Relaxed surfaces of Li2ScHP2O8 (P21)

Miller indices refer to the conventional cell with roughly a = 4.9 Å, b = 8.3 Å, c = 7.8 Å, beta = 104.0°. A slab's termination, or an adsorbate's site, needn't be the most stable one. Unless it was free, the lattice is the bulk crystal's, which may come from another functional.

A (101) slab (6 H, 12 Li, 48 O, 12 P and 6 Sc atoms), relaxed in r2SCAN with the first 30 atoms held:
84
Lattice="8.1859 0 0 0 10.0266 0 0 0 25.4087" pbc="T T F"
H 5.336 7.503 10.75
H 1.243 2.524 11.054
O 0.729 6.084 11.103
O 5.533 1.049 11.161
Li 2.186 4.898 11.738
Li 4.096 9.821 11.695
O 1.673 2.953 11.9
O 4.701 7.996 11.971
O 7.782 0.43 12.081
O 6.694 5.43 12.084
P 6.464 1.143 12.371
P 8.047 6.103 12.379
O 2.561 0.662 12.6
O 3.741 5.71 12.611
Sc 5.183 4.169 12.702
Sc 1.09 9.11 12.707
O 6.654 2.59 12.809
O 7.834 7.569 12.798
P 2.371 2.109 13.038
P 3.954 7.176 13.03
O 3.689 2.822 13.327
O 2.601 7.849 13.324
O 0.608 5.283 13.437
O 5.766 0.299 13.508
Li 0.003 3.458 13.714
Li 6.279 8.381 13.671
O 1.44 2.204 14.248
O 4.822 7.195 14.305
H 5.336 0.729 14.354
H 1.243 5.776 14.659
O 0.701 2.82 7.485
O 5.57 7.861 7.584
H 0.942 9.18 7.823
Li 4.283 6.62 8.088
O 1.688 9.673 8.203
Li 2.033 1.791 8.304
O 4.681 4.822 8.448
O 7.901 7.355 8.52
O 6.64 2.244 8.582
P 8.047 2.882 8.724
P 6.502 7.977 8.744
O 3.758 2.457 8.918
O 2.573 7.396 8.929
Sc 5.269 1.004 9.179
O 7.817 4.363 9.177
Sc 0.989 5.878 9.18
O 6.687 9.452 9.19
P 3.907 3.939 9.394
P 2.409 8.844 9.388
O 3.708 9.609 9.59
O 2.503 4.541 9.652
O 0.595 2.063 9.841
Li 6.142 5.111 9.873
O 5.891 7.124 9.953
Li 0.016 0.252 10.139
O 1.498 8.969 10.607
O 4.697 3.892 10.738
O 0.604 9.387 14.671
O 5.591 4.31 14.801
Li 4.109 3 15.27
O 1.798 6.155 15.456
Li 2.049 8.167 15.536
O 4.688 1.189 15.568
O 7.8 3.67 15.819
O 6.596 8.737 15.757
P 6.502 4.435 16.021
P 8 9.339 16.015
Sc 1.176 2.248 16.23
O 2.594 3.827 16.219
Sc 5.082 7.401 16.229
O 3.725 8.915 16.232
O 7.851 0.795 16.491
O 6.666 5.883 16.479
P 3.954 0.37 16.685
P 2.409 5.302 16.664
O 2.547 1.008 16.827
O 3.808 5.924 16.889
O 0.588 8.457 16.961
Li 6.126 1.461 17.105
O 5.781 3.606 17.206
Li 0.19 6.659 17.32
H 5.035 4.099 17.586
O 1.477 5.417 17.824
O 4.794 0.432 17.923

A (001) slab (4 H, 8 Li, 32 O, 8 P and 4 Sc atoms), relaxed in r2SCAN:
56
Lattice="4.8548 0 0 0 8.1859 0 0 0 32.7848" pbc="T T F"
O 1.046 3.867 7.637
Li 4.012 3.727 7.677
P 1.396 3.519 9.063
O 2.937 3.431 9.259
O 0.68 2.211 9.507
O 0.804 4.551 10.085
H 1.822 5.7 10.681
Sc 4.274 3.093 10.848
O 2.478 6.311 11.144
O 3.154 1.531 11.908
Li 4.357 0.039 11.975
O 0.929 2.685 12.28
O 3.663 4.418 12.325
P 2.94 5.745 12.534
P 1.908 1.645 12.795
O 1.174 0.309 12.971
O 3.915 6.78 13.11
O 1.723 5.558 13.443
Li 0.422 4.082 13.464
O 2.298 2.087 14.257
H 3.153 2.612 14.488
Sc 0.689 7.077 14.498
O 4.365 3.34 14.985
O 4.599 0.31 15.741
O 2.31 7.496 15.652
Li 0.954 1.879 15.79
O 0.286 5.552 15.839
P 4.548 4.19 16.247
P 3.299 0.097 16.537
O 2.706 1.459 16.946
O 3.248 4.403 17.043
Li 2.039 5.972 16.995
O 0.682 3.403 17.133
O 3.482 7.433 17.8
Sc 2.303 2.984 18.287
H 4.695 6.705 18.297
O 0.694 6.18 18.528
O 1.269 1.465 19.342
Li 2.571 8.175 19.321
O 3.932 2.687 19.675
O 1.818 4.401 19.814
P 1.084 5.738 19.99
P 0.053 1.652 20.25
O 4.184 0.325 20.46
O 2.064 6.778 20.505
Li 3.491 4.132 20.81
O 4.693 5.624 20.877
O 0.515 2.218 21.64
Sc 3.573 7.186 21.937
H 1.171 1.607 22.104
O 2.189 0.458 22.7
O 2.313 6.304 23.278
O 0.056 7.524 23.526
P 1.597 7.612 23.722
Li 3.836 7.82 25.108
O 1.947 7.96 25.148
